Relaxed structures from a DFT study of an In dangling bond (backed by two As and two O) near the interface of Al2O3 on In-terminated InAs(001)

They can include metastable forms and reference structures, such as a clean host or a free molecule. Learned potentials proposed many of the starting structures, and made any amorphous part.

A reaction's end (Al62As40H3In48O104, net moment 1 μB), relaxed in r2SCAN:
257
Lattice="12.2171 0 0 0 12.2171 0 -0.1269 -0.2775 28.9809" pbc="T T T"
In 3.287 5.425 0.008
In 2.694 0.162 0.322
In 8.945 6.117 0.524
In 6.305 8.731 0.492
In 11.936 9.023 0.457
In 6.164 2.95 0.579
In 9.205 11.845 0.615
As 1.384 4.17 1.424
As 4.439 7.302 1.618
As 1.454 10.555 1.754
As 10.734 1.313 1.896
As 4.409 1.47 1.851
As 10.639 7.391 2.036
As 7.402 10.584 1.978
As 7.552 4.546 2.079
In 0.074 5.78 3.211
In 2.996 8.943 3.178
In 9.158 2.912 3.344
In 2.857 2.994 3.312
In 5.906 6.012 3.444
In 9.058 9.014 3.368
In 0.024 12.031 3.426
In 5.894 12.131 3.426
As 7.561 1.394 4.848
As 1.498 7.419 4.768
As 4.436 10.466 4.841
As 1.485 1.398 4.913
As 4.409 4.431 4.911
As 10.707 4.403 4.856
As 7.516 7.514 4.897
As 10.623 10.522 4.881
In 9.095 5.939 6.314
In 12.157 8.929 6.328
In 6.015 2.905 6.375
In 12.137 2.872 6.429
In 2.952 5.989 6.445
In 6.022 9.034 6.414
In 2.982 12.035 6.39
In 9.071 12.056 6.379
As 4.515 1.346 7.91
As 10.584 1.362 7.923
As 1.425 4.421 7.939
As 7.558 4.441 7.876
As 10.605 7.436 7.883
As 4.53 7.49 7.944
As 1.431 10.505 7.874
As 7.547 10.552 7.936
In 2.971 2.88 9.419
In 9.048 2.904 9.419
In 9.082 8.979 9.403
In 3.021 9.066 9.413
In 12.121 12.031 9.404
In 6.033 5.92 9.46
In 12.074 5.895 9.455
In 6.04 12.083 9.483
As 1.483 7.459 10.813
As 1.412 1.363 10.95
As 10.616 10.506 10.925
As 7.556 1.422 10.995
As 4.519 4.345 10.969
As 10.564 4.356 11.032
As 7.564 7.467 10.969
As 4.483 10.596 11.013
In 0.044 9 12.338
In 2.929 5.913 12.355
In 9.096 12.061 12.423
In 2.965 -0.046 12.541
In 9.148 6.026 12.518
In 6.027 9.009 12.484
In 12.097 2.801 12.556
In 6.025 2.88 12.64
As 4.348 7.499 13.853
As 10.841 7.516 13.882
As 7.485 10.665 13.926
As 1.414 4.428 13.973
As 1.418 10.565 13.96
As 10.644 1.188 14.149
As 4.437 1.372 14.232
As 7.785 4.83 14.538
In 9.227 9.183 15.145
In 8.788 2.533 15.379
In 3.163 3.281 15.523
H 8.708 5.59 15.492
In -0.012 5.957 15.54
In 2.928 9.124 15.511
In 5.637 6.062 15.636
H 8.253 7.774 15.665
In 12.019 11.666 15.707
In 5.875 11.877 15.725
O 7.19 1.334 16.014
O 4.726 10.086 16.109
O 11.009 9.903 16.265
O 3.98 5.006 16.517
O 10.899 5.165 16.821
O 6.393 7.574 16.91
O 1.384 6.72 16.991
O 3.794 7.684 17.093
O 1.166 0.066 17.226
Al 5.16 8.777 17.215
O 2.381 2.603 17.341
O 8.283 9.862 17.254
O 8.924 2.679 17.433
O 1.757 9.625 17.49
Al 3.022 6.106 17.604
O 9.735 7.763 17.615
Al 7.951 8.123 17.573
Al 7.252 1.367 17.786
O 11.455 1.804 17.79
Al 9.808 5.995 17.821
O 6.006 0.084 17.947
Al 0.921 1.678 17.932
Al 10.752 9.21 17.86
O 8.17 5.37 17.965
Al 1.331 8.073 18.139
Al 1.853 11.148 18.389
O 8.658 0.481 18.46
Al 8.668 10.974 18.538
Al 8.213 3.775 18.605
O 5.675 9.639 18.614
Al 9.986 1.766 18.719
O 6.718 2.795 18.755
O 10.432 10.678 18.803
O 12.002 8.46 18.925
O 3.416 11.511 18.922
Al 2.937 3.121 18.959
O 2.608 4.858 18.959
Al 5.09 11.254 19.008
O 2.468 7.344 19.277
O 7.55 7.761 19.294
O 5.508 5.145 19.445
O 10.105 5.983 19.546
O 1.596 2.116 19.597
O 9.223 3.059 19.878
Al 6.412 6.516 19.87
O 0.783 11.53 19.883
O 8.036 10.244 19.963
O 4.228 2.643 20.092
Al 5.785 3.559 20.06
Al 6.57 9.17 20.193
Al 11.192 11.524 20.16
O 10.623 0.952 20.312
Al 1.973 5.68 20.437
O 0.278 6.188 20.365
O 5.286 7.821 20.359
O 11.565 3.402 20.498
Al 3.579 7.915 20.534
Al 11.177 5.053 20.57
Al 11.631 7.814 20.57
O 5.544 10.799 20.773
Al 9.104 6.618 20.911
Al 0.852 2.793 21.044
O 9.895 8.18 21.009
O 7.486 6.085 21.238
O 2.983 9.421 21.226
Al 1.542 -0.058 21.416
Al 10.108 2.408 21.378
Al 8.926 9.751 21.44
O 3.11 6.521 21.5
O 10.608 10.555 21.529
O 3.298 0.091 21.627
Al 4.23 1.65 21.648
O 6.699 3.597 21.58
O 1.742 4.22 21.583
O 5.931 1.099 21.663
O 10.142 5.51 21.906
O 7.353 8.825 21.937
Al 4.09 10.653 21.937
O 0.299 8.285 21.963
O 0.838 1.402 22.113
Al 6.601 11.75 22.247
O 8.778 1.689 22.351
O 8.279 11.182 22.355
Al 1.664 9.335 22.501
O 0.853 10.936 22.466
Al 7.081 2.19 22.611
Al 7.094 5.158 22.713
O 3.834 2.713 22.936
O 10.995 2.984 22.949
O 5.29 5.181 22.999
Al 4.046 6.425 22.965
Al 11.428 10.772 23.101
O 4.831 7.94 23.17
O 5.369 10.947 23.182
Al 1.527 4.58 23.364
O 0.153 5.613 23.418
Al 6.545 8.173 23.384
Al 8.989 0.215 23.451
O 10.864 0.226 23.51
O 8.463 4.341 23.52
Al 10.47 4.948 23.611
O 3.026 10.402 23.594
Al 12.085 1.702 23.66
O 7.164 0.594 23.793
Al 0.031 7.433 23.796
O 1.802 8.231 23.834
Al 4.798 3.744 23.918
O 2.863 5.583 24.042
O 7.246 6.634 23.96
O 6.346 2.861 24.189
O 11.5 9.376 24.176
O 1.093 3.143 24.282
O 10.489 6.729 24.298
Al 4.267 11.328 24.452
O 8.95 11.352 24.95
O 6.588 9.092 24.968
O 4.491 0.705 25.061
Al 8.345 3.633 25.125
Al 2.686 9.179 25.059
O 0.654 0.902 25.237
Al 6.497 1.292 25.336
O 10.081 4.143 25.344
Al 7.504 10.482 25.531
O 4.512 4.516 25.551
Al 3.431 5.959 25.726
O 0.386 7.526 25.685
Al 7.334 6.412 25.754
O 3.576 7.76 25.778
O 4.226 10.164 25.78
O 8.184 2.016 25.902
Al 1.326 2.465 25.888
Al 12.005 9.274 25.897
Al 10.467 6.907 26.027
O 1.456 10.151 26
O 7.269 4.635 26.158
Al 5.216 8.445 26.165
O 6.461 11.746 26.221
O 11.408 10.918 26.415
Al 0.703 11.779 26.41
O 5.844 6.863 26.52
O 8.76 7.124 26.479
Al 9.727 11.181 26.545
Al 4.11 1.4 26.642
O 5.659 2.249 26.726
O 2.775 2.394 26.763
Al 5.681 4.05 26.773
Al 10.905 4.039 26.88
O 10.752 8.441 26.949
O 8.445 9.976 26.925
O 0.178 3.12 27.022
O 2.307 5.642 27.05
O 11.418 5.718 27.064
Al 5.128 10.982 27.117
Al 0.778 6.598 27.16
Al 8.741 1.786 27.605
O 4.059 -0.027 27.746
O 9.552 0.228 27.695
O 5.528 9.398 27.716
Al 9.107 8.577 27.759
O 0.973 0.353 27.991
O 10.058 2.91 27.953
H 9.118 5.055 28.025
O 5.035 4.26 28.401
O 0.985 7.58 28.537
O 7.564 1.537 28.844
In 11.942 2.028 28.809
O 8.019 7.729 28.92
O 10.002 9.747 28.978

A reaction's end (Al62As40H3In48O104, net moment 1 μB), relaxed in r2SCAN:
257
Lattice="12.2171 0 0 0 12.2171 0 -0.1269 -0.2775 28.9809" pbc="T T T"
In 3.29 5.452 0.007
In 2.669 0.216 0.319
In 6.306 8.739 0.508
In 11.946 9.078 0.538
In 6.168 3.032 0.625
In 8.956 6.133 0.595
In 9.233 11.838 0.656
As 1.367 4.213 1.419
As 4.425 7.335 1.647
As 1.455 10.623 1.8
As 10.726 1.38 1.877
As 4.403 1.512 1.852
As 7.392 10.609 1.993
As 10.626 7.454 2.097
As 7.534 4.605 2.161
In 2.995 8.995 3.232
In 2.844 3.032 3.325
In 0.071 5.83 3.261
In 9.15 2.951 3.399
In 9.029 9.064 3.448
In 5.879 6.069 3.516
In -0.003 12.109 3.459
In 5.89 12.177 3.45
As 1.481 7.481 4.818
As 7.541 1.441 4.893
As 10.695 4.462 4.908
As 4.425 10.535 4.893
As 10.604 10.594 4.927
As 1.466 1.465 4.958
As 4.375 4.473 4.955
As 7.485 7.573 4.981
In 5.994 2.957 6.43
In 9.09 6.003 6.393
In 12.128 8.992 6.387
In 9.054 12.12 6.444
In 12.134 2.949 6.499
In 2.941 6.052 6.497
In 5.981 9.098 6.5
In 2.963 12.104 6.455
As 7.531 4.507 7.938
As 1.408 10.561 7.935
As 4.49 1.422 7.989
As 10.569 1.435 7.985
As 1.421 4.508 8.015
As 4.491 7.546 8.037
As 10.584 7.515 7.978
As 7.522 10.621 8.007
In 2.975 2.99 9.511
In 9.045 2.994 9.482
In 6.027 5.989 9.549
In 9.028 9.044 9.506
In 2.955 9.11 9.512
In 12.108 12.099 9.466
In 6.008 -0.08 9.557
In 12.092 5.995 9.55
As 1.414 1.441 10.991
As 7.516 1.517 11.049
As 1.439 7.551 11.015
As 10.56 10.612 10.996
As 10.584 4.431 11.097
As 4.492 4.466 11.103
As 7.525 7.529 11.099
As 4.457 10.628 11.087
In 9.068 -0.019 12.499
In 12.151 9.122 12.48
In 2.943 0.008 12.573
In 12.084 2.836 12.608
In 9.099 5.996 12.612
In 2.961 6.06 12.579
In 5.85 8.956 12.618
In 6.003 2.948 12.69
As 7.417 10.713 13.933
As 1.457 4.402 14.047
As 10.705 7.591 14.043
As 1.275 10.807 14.028
As 10.609 1.298 14.242
As 7.502 4.519 14.216
H 7.743 7.471 14.184
As 4.498 1.378 14.271
As 4.42 7.431 14.275
H 7.322 7.756 14.731
In 9.314 9.533 15.209
In 2.92 9.376 15.37
In 0.061 5.995 15.523
In 8.874 2.736 15.552
In 3.253 3.256 15.586
In 5.997 11.959 15.798
In 11.981 11.965 15.965
O 7.321 1.462 16.23
In 6.139 5.761 16.181
O 11.083 10.041 16.313
O 4.699 10.116 16.282
O 4.197 4.858 16.614
O 10.772 5.476 16.718
O 6.693 7.815 16.701
O 1.594 6.618 16.943
O 1.535 -0.013 17.199
Al 5.192 8.659 17.164
O 8.341 10.167 17.199
O 2.464 2.605 17.428
O 1.83 9.47 17.41
O 7.88 5.288 17.47
Al 9.462 6.155 17.528
O 9.424 3.006 17.567
Al 3.178 5.937 17.622
O 9.455 7.947 17.57
O 11.657 1.348 17.677
O 4.161 7.387 17.708
Al 10.718 9.236 17.831
Al 7.749 8.607 17.904
Al 7.305 1.376 17.972
Al 1.151 1.519 17.996
O 6.125 0.056 18.086
Al 1.295 7.954 18.059
Al 2.003 10.966 18.337
O 6.022 9.5 18.529
O 8.804 0.671 18.587
Al 8.77 11.16 18.585
Al 8.421 3.969 18.656
Al 10.38 1.999 18.754
O 6.959 2.889 18.823
O 11.92 8.354 18.787
O 10.481 10.699 18.807
O 2.615 4.853 19.013
O 3.561 11.137 18.965
Al 5.24 11.073 18.975
Al 2.933 3.117 19.079
O 9.525 5.583 19.264
O 5.523 5.098 19.426
O 7.531 7.61 19.419
O 2.123 7.359 19.459
O 1.69 1.954 19.684
O 11.735 3.343 19.662
O 0.879 11.428 19.785
O 8.124 10.112 19.863
Al 6.239 6.505 19.999
O 4.323 2.599 20.072
O 9.351 3.16 20.08
Al 5.864 3.533 20.065
Al 11.313 11.471 20.135
Al 10.849 4.756 20.241
O -0.051 6.019 20.169
O 10.765 0.925 20.32
Al 6.581 9.108 20.325
Al 1.735 5.67 20.384
O 5.201 7.864 20.408
Al 11.622 7.704 20.484
Al 3.461 7.835 20.479
Al 8.927 6.593 20.722
O 9.88 8.08 20.826
O 5.626 10.671 20.753
Al 0.565 2.711 20.983
O 2.977 9.357 21.215
Al 1.655 -0.111 21.297
O 7.359 6.08 21.312
Al 9.971 2.147 21.4
Al 8.991 9.698 21.396
O 3.401 -0.009 21.549
O 1.495 4.189 21.505
O 3.033 6.414 21.454
O 10.649 10.492 21.48
O 5.972 1.019 21.64
Al 4.256 1.583 21.605
O 6.715 3.546 21.613
O 10.049 5.483 21.691
O 0.296 8.188 21.88
Al 4.113 10.55 21.906
O 7.401 8.795 21.98
O 0.999 1.298 22.053
O 11.322 2.806 22.32
O 0.873 10.896 22.348
O 8.328 11.175 22.282
Al 6.622 11.683 22.272
Al 1.647 9.282 22.437
O 8.764 1.668 22.531
Al 7.03 2.125 22.635
Al 7.027 5.126 22.755
O 3.851 2.626 22.904
Al 3.96 6.365 22.929
O 5.218 5.124 22.968
Al 11.471 10.774 23.043
O 4.808 7.859 23.141
O 5.382 10.845 23.154
Al 1.355 4.569 23.272
O -0.004 5.636 23.396
Al 6.512 8.121 23.417
Al 8.974 0.122 23.535
O 10.87 0.213 23.457
Al 0.002 1.597 23.516
O 8.486 4.406 23.49
Al 10.3 5.219 23.495
O 3.025 10.358 23.561
Al -0.01 7.477 23.737
O 7.131 0.487 23.813
O 1.777 8.197 23.789
Al 4.755 3.69 23.902
O 2.745 5.508 23.996
O 7.176 6.582 24.013
O 11.543 9.381 24.099
O 6.346 2.834 24.166
O 0.961 3.11 24.189
O 10.357 6.884 24.207
Al 4.272 11.271 24.421
O 4.504 0.65 25.016
Al 2.681 9.144 25.015
O 6.555 9.053 24.983
O 8.951 11.254 24.987
O 0.722 0.843 25.137
Al 8.369 3.618 25.08
O 10.134 4.118 25.174
Al 6.486 1.248 25.342
O 4.501 4.53 25.513
O 0.301 7.512 25.621
Al 7.47 10.438 25.575
Al 3.332 5.901 25.675
O 3.567 7.701 25.721
O 8.196 1.983 25.833
Al 1.307 2.437 25.79
Al 7.307 6.378 25.805
O 4.204 10.123 25.764
Al 11.991 9.291 25.851
Al 10.44 6.956 25.962
O 1.448 10.12 25.954
O 7.272 4.59 26.133
Al 5.184 8.399 26.201
O 6.435 11.717 26.24
O 11.407 10.949 26.352
Al 0.722 11.768 26.366
O 8.752 7.067 26.501
Al 4.09 1.378 26.581
O 2.792 2.425 26.59
O 5.857 6.854 26.613
Al 9.721 11.074 26.636
O 5.633 2.234 26.665
Al 5.661 4.03 26.747
Al 10.932 4.025 26.738
O 10.668 8.514 26.816
O 0.206 3.13 26.937
O 2.242 5.65 27.033
O 11.362 5.722 26.975
O 8.36 9.935 26.982
Al 0.717 6.607 27.121
Al 5.078 10.962 27.114
Al 8.734 1.782 27.559
O 4.009 -0.025 27.705
O 9.476 0.19 27.7
O 5.462 9.383 27.735
O 10.077 2.898 27.803
Al 9.091 8.545 27.759
O 0.983 0.382 27.924
H 9.138 5.011 28.134
O 5.014 4.255 28.37
O 0.882 7.664 28.441
O 7.543 1.676 28.79
In 11.956 2.079 28.763
O 10.049 9.792 28.88
O 8.033 7.737 28.954

A reaction's end (Al62As40H3In48O104, net moment 1 μB), relaxed in r2SCAN:
257
Lattice="12.2171 0 0 0 12.2171 0 -0.1269 -0.2775 28.9809" pbc="T T T"
In 3.293 5.444 0.016
In 2.692 0.189 0.319
In 8.958 6.135 0.539
In 6.316 8.748 0.497
In 11.951 9.047 0.497
In 6.168 2.997 0.606
In 9.233 11.844 0.625
As 1.391 4.188 1.427
As 4.45 7.321 1.622
As 1.472 10.583 1.769
As 10.743 1.337 1.889
As 4.416 1.488 1.85
As 7.415 10.6 1.98
As 7.566 4.578 2.106
As 10.648 7.409 2.055
In 0.087 5.797 3.229
In 3.015 8.963 3.194
In 2.867 3.008 3.319
In 9.173 2.93 3.36
In 9.065 9.034 3.39
In 0.033 12.06 3.436
In 5.908 12.153 3.43
In 5.914 6.044 3.465
As 1.518 7.433 4.777
As 1.498 1.418 4.926
As 7.578 1.408 4.853
As 4.422 4.447 4.913
As 10.728 4.415 4.873
As 7.527 7.538 4.921
As 4.46 10.485 4.852
As 10.637 10.545 4.888
In 9.111 5.955 6.33
In 12.17 8.944 6.332
In 6.037 2.928 6.379
In 6.041 9.064 6.444
In 3.001 12.053 6.401
In 9.087 12.074 6.396
In 12.16 2.89 6.458
In 2.969 5.998 6.459
As 4.544 1.367 7.909
As 10.597 1.38 7.943
As 7.583 4.45 7.892
As 10.622 7.454 7.892
As 1.449 10.516 7.874
As 1.459 4.431 7.966
As 4.556 7.493 7.956
As 7.57 10.58 7.967
In 3.01 2.884 9.44
In 9.098 8.982 9.429
In 3.039 9.072 9.41
In 12.143 12.041 9.407
In 6.071 -0.086 9.506
In 9.077 2.93 9.457
In 6.071 5.938 9.48
In 12.075 5.896 9.467
As 1.497 7.464 10.809
As 1.444 1.362 10.95
As 10.63 10.529 10.936
As 4.57 4.344 10.996
As 7.613 7.446 11.007
As 4.504 10.616 10.993
As 7.574 1.463 11.052
As 10.587 4.373 11.074
In 2.936 5.897 12.336
In 0.046 8.999 12.328
In 6.07 9.042 12.427
In 2.985 -0.053 12.54
In 9.144 -0.117 12.461
In 12.129 2.791 12.558
In 9.093 5.93 12.639
In 6.044 2.904 12.7
As 4.281 7.616 13.782
As 10.849 7.484 13.862
As 7.531 10.645 13.92
As 1.477 4.405 13.982
As 1.434 10.556 13.96
As 10.701 1.2 14.19
As 4.474 1.356 14.228
As 7.454 4.526 14.293
H 5.171 6.699 14.59
In 9.247 9.129 15.124
In 8.832 2.575 15.36
In 3.244 3.285 15.542
In 0.018 5.946 15.489
In 2.927 9.171 15.566
H 8.258 7.744 15.71
In 12.033 11.644 15.715
In 5.93 11.854 15.698
O 7.253 1.309 16.009
O 4.775 10.05 16.128
O 11.015 9.868 16.265
In 6.179 5.421 16.591
O 4.048 4.945 16.654
O 10.853 5.146 16.696
O 1.373 6.697 16.995
O 6.421 7.496 17.007
O 1.212 0.058 17.221
O 3.761 7.69 17.151
Al 5.177 8.708 17.21
O 2.382 2.618 17.343
O 8.323 9.855 17.275
O 9.011 2.675 17.429
O 1.74 9.622 17.48
Al 3.012 6.096 17.585
Al 7.955 8.154 17.629
O 8.087 5.269 17.709
Al 9.759 5.961 17.682
O 9.724 7.73 17.66
Al 7.277 1.341 17.766
O 11.489 1.758 17.822
O 6.033 0.064 17.94
Al 0.955 1.662 17.934
Al 10.731 9.205 17.859
Al 1.31 8.07 18.123
Al 1.865 11.135 18.39
O 8.668 0.478 18.481
Al 8.29 3.749 18.599
O 5.744 9.596 18.595
Al 8.681 10.976 18.553
Al 10.015 1.731 18.73
O 6.753 2.809 18.685
O 10.44 10.678 18.809
O 11.991 8.475 18.916
O 3.444 11.444 18.91
Al 2.925 3.163 18.951
O 2.592 4.898 18.984
Al 5.119 11.21 18.969
O 5.645 5.148 19.253
O 2.379 7.375 19.333
O 9.862 5.731 19.429
O 7.602 7.68 19.361
O 1.614 2.13 19.61
O 9.2 2.993 19.897
Al 6.359 6.539 19.939
O 0.799 11.53 19.88
Al 5.82 3.559 19.997
O 8.044 10.212 19.959
O 4.251 2.688 20.053
Al 6.562 9.182 20.222
Al 11.211 11.503 20.167
O 10.634 0.924 20.335
O 0.156 6.188 20.294
O 5.242 7.833 20.347
Al 1.889 5.73 20.428
O 11.54 3.396 20.462
Al 11.071 5.029 20.501
Al 3.528 7.934 20.549
Al 11.643 7.853 20.572
Al 9.017 6.632 20.787
O 5.551 10.782 20.753
O 9.896 8.151 20.918
Al 0.829 2.816 21.035
O 2.973 9.449 21.229
O 7.427 6.088 21.272
Al 1.542 -0.031 21.41
Al 10.107 2.379 21.386
Al 8.934 9.738 21.437
O 6.685 3.607 21.536
O 3.077 6.523 21.499
O 10.616 10.519 21.53
O 3.302 0.112 21.593
O 5.93 1.101 21.634
Al 4.233 1.673 21.61
O 1.687 4.261 21.572
O 10.086 5.555 21.844
O 7.356 8.812 21.941
Al 4.087 10.68 21.913
O 0.326 8.293 21.955
O 0.836 1.423 22.107
Al 6.604 11.762 22.248
O 8.282 11.18 22.34
O 8.765 1.689 22.356
Al 1.67 9.37 22.517
O 0.844 10.964 22.459
Al 7.071 2.203 22.583
Al 7.07 5.165 22.742
O 3.815 2.725 22.899
O 10.991 2.989 22.92
O 5.258 5.183 22.973
Al 4.014 6.432 22.967
O 4.824 7.938 23.14
Al 11.425 10.788 23.104
O 5.362 10.951 23.16
Al 1.487 4.604 23.353
O 0.118 5.645 23.393
Al 6.532 8.168 23.394
Al 8.977 0.215 23.455
O 10.851 0.236 23.499
O 8.458 4.349 23.504
Al 10.438 5.009 23.566
O 3.016 10.423 23.586
Al 12.08 1.719 23.651
O 7.149 0.591 23.777
Al 0.024 7.462 23.792
O 1.81 8.246 23.833
Al 4.771 3.746 23.9
O 2.831 5.589 24.041
O 7.214 6.627 23.982
O 6.326 2.869 24.146
O 11.515 9.384 24.162
O 1.071 3.165 24.271
O 10.464 6.769 24.275
Al 4.267 11.331 24.442
O 8.94 11.349 24.946
O 4.483 0.713 25.036
O 6.574 9.094 24.967
Al 8.361 3.647 25.116
Al 2.686 9.19 25.066
O 0.644 0.919 25.224
Al 6.487 1.304 25.314
O 10.085 4.177 25.317
O 4.51 4.537 25.533
Al 7.493 10.483 25.535
Al 3.409 5.961 25.724
O 0.383 7.537 25.672
Al 7.324 6.412 25.775
O 3.582 7.761 25.767
O 4.219 10.17 25.774
O 8.183 2.022 25.87
Al 1.318 2.484 25.874
Al 12.002 9.288 25.894
Al 10.453 6.92 26.009
O 1.451 10.166 25.996
O 7.265 4.633 26.146
Al 5.213 8.447 26.182
O 6.447 11.753 26.205
O 11.4 10.94 26.393
Al 0.697 11.798 26.403
O 8.754 7.122 26.482
Al 9.717 11.18 26.55
Al 4.104 1.41 26.619
O 5.847 6.874 26.554
O 5.651 2.26 26.685
O 2.778 2.416 26.726
Al 5.673 4.053 26.761
Al 10.906 4.057 26.857
O 10.734 8.461 26.909
O 8.43 9.978 26.928
O 0.184 3.149 27.011
O 11.408 5.739 27.05
O 2.295 5.659 27.054
Al 5.119 10.995 27.113
Al 0.766 6.618 27.156
Al 8.729 1.8 27.587
O 4.048 -0.01 27.729
O 9.519 0.231 27.692
O 5.519 9.414 27.719
Al 9.113 8.585 27.756
O 10.059 2.915 27.913
O 0.973 0.377 27.978
H 9.124 5.058 28.045
O 5.029 4.266 28.388
O 0.971 7.625 28.513
O 7.542 1.599 28.815
In 11.947 2.059 28.804
O 8.033 7.745 28.925
O 10.028 9.762 28.952
